Relaxed structures from a DFT study of La on Hf's site next to a vacancy of O in HfO2 (P21/c); on the O site with 3 Hf at a mean 2.08 Å

They can include metastable forms, forms that only their symmetry keeps from distorting, and reference structures, such as a clean host or a free molecule. Many lattices were held, and may come from another functional. Learned potentials proposed many of the starting structures, and made any amorphous part.

A supercell with the defect (47 Hf, 1 La and 95 O atoms, net moment 1 μB), relaxed in HSE06:
143
Lattice="-4.2489 10.3633 -5.2169 4.2489 10.3633 5.2169 11.0918 -5.1816 -5.2374" pbc="T T T"
Hf 7.653 5.33 -8.943
O 6.176 6.512 -7.953
O 6.676 3.873 -7.744
O 6.641 9.041 -7.738
O 8.619 6.257 -7.284
O 8.471 0.875 -7.039
O 3.364 6.044 -7.031
O 8.436 11.276 -7.003
Hf 5.065 4.966 -6.751
Hf 5.074 10.157 -6.758
Hf 7.295 2.373 -6.313
Hf 2.192 7.562 -6.307
Hf 7.317 7.574 -6.336
O 8.988 3.516 -6.07
O 9.043 -1.73 -6.044
O 3.921 3.438 -6.048
O -1.184 8.61 -6.045
O 3.916 8.644 -6.037
O 9.015 8.673 -6.03
O 10.83 1.274 -5.367
O 5.752 6.437 -5.358
O 0.734 11.494 -5.371
O 10.928 -3.94 -5.33
O 5.737 1.25 -5.341
O 0.626 6.432 -5.337
O 10.841 6.446 -5.334
O 5.732 11.613 -5.338
O 10.845 11.628 -5.342
O 6.218 3.926 -5.137
O 1.124 9.049 -5.098
O 6.231 9.099 -5.125
O 8.047 1.728 -4.45
O 8.08 6.846 -4.507
O 2.948 6.902 -4.436
O 2.958 12.076 -4.425
O 8.03 12.093 -4.411
Hf 9.768 -2.356 -4.153
Hf 9.756 2.827 -4.169
Hf 4.675 7.969 -4.152
Hf 9.771 7.988 -4.155
Hf 9.741 13.152 -4.162
Hf 4.651 2.804 -4.144
Hf -0.46 7.983 -4.146
La -0.658 12.993 -4.061
Hf 4.654 13.169 -4.139
Hf 6.867 0.222 -3.706
Hf 11.955 0.265 -3.698
Hf 1.771 5.408 -3.717
Hf 6.869 5.388 -3.713
Hf 11.98 5.401 -3.708
Hf 1.831 10.544 -3.694
Hf 6.874 10.569 -3.7
Hf 11.972 10.58 -3.711
Hf 6.877 15.763 -3.707
O 3.499 4.341 -3.465
O -1.601 9.607 -3.511
O 8.593 -0.864 -3.438
O 8.583 4.306 -3.424
O 3.516 9.463 -3.41
O 8.588 9.479 -3.417
O 3.471 14.665 -3.417
O 8.607 14.685 -3.427
O 5.297 1.33 -2.741
O 10.383 1.368 -2.737
O 0.183 6.502 -2.738
O 5.312 6.503 -2.735
O 10.425 6.525 -2.73
O 5.329 11.693 -2.73
O 10.409 11.714 -2.729
O 5.313 16.877 -2.734
O 0.635 3.862 -2.553
O 0.36 11.552 -2.588
O 5.788 -1.34 -2.51
O 5.789 3.834 -2.536
O 10.895 3.865 -2.519
O 0.65 8.987 -2.501
O 5.813 9.009 -2.508
O 10.899 9.037 -2.496
O 5.793 14.208 -2.511
O 0.696 14.252 -2.404
O 7.619 0.874 -1.837
O 2.496 6.057 -1.824
O 7.627 6.065 -1.845
O 12.738 6.06 -1.824
O 7.612 11.216 -1.802
O 2.615 11.264 -1.813
O 2.507 16.413 -1.813
O 2.473 0.845 -1.741
Hf 4.23 -0.241 -1.536
Hf 4.208 4.933 -1.536
Hf -0.908 4.989 -1.542
Hf 9.327 4.968 -1.539
Hf 4.255 10.139 -1.521
Hf 9.324 10.134 -1.528
Hf -0.864 10.166 -1.543
Hf 4.222 15.335 -1.546
Hf -0.912 15.365 -1.513
Hf 1.247 2.408 -1.212
Hf 6.435 2.379 -1.085
Hf 11.522 2.394 -1.093
Hf 6.433 7.534 -1.085
Hf 1.333 7.552 -1.092
Hf 11.556 7.561 -1.097
Hf 1.355 12.73 -1.076
Hf 6.442 12.736 -1.092
Hf 1.338 17.909 -1.098
O 2.947 3.451 -0.958
O 8.173 3.456 -0.816
O 13.251 3.472 -0.814
O 3.048 8.649 -0.808
O 8.155 8.627 -0.807
O 3.061 13.831 -0.804
O 4.845 6.44 -0.119
O 9.994 6.438 -0.124
O 4.893 11.614 -0.111
O 5.382 3.946 0.038
O 0.252 3.927 0.098
O 10.467 3.935 0.105
O 0.228 9.123 0.102
O 5.364 9.102 0.116
O 10.464 9.101 0.105
O 0.229 14.286 0.149
O 5.367 14.29 0.091
O 0.221 19.447 0.094
O 7.175 6.873 0.791
O 12.314 6.899 0.785
O 2.032 6.954 0.807
O 2.074 12.079 0.801
O 7.173 12.095 0.822
O 2.051 17.289 0.813
Hf 3.782 7.983 1.074
Hf 8.886 7.974 1.068
Hf 3.78 13.184 1.051
Hf 5.974 5.352 1.515
Hf 6.011 10.569 1.525
O 2.609 9.496 1.812
O 7.725 9.496 1.788
O 2.592 14.68 1.796
O 2.561 4.482 1.85
O 4.44 6.532 2.498
O 4.422 11.697 2.471
O 4.919 9.033 2.718
Hf 3.343 10.128 3.68
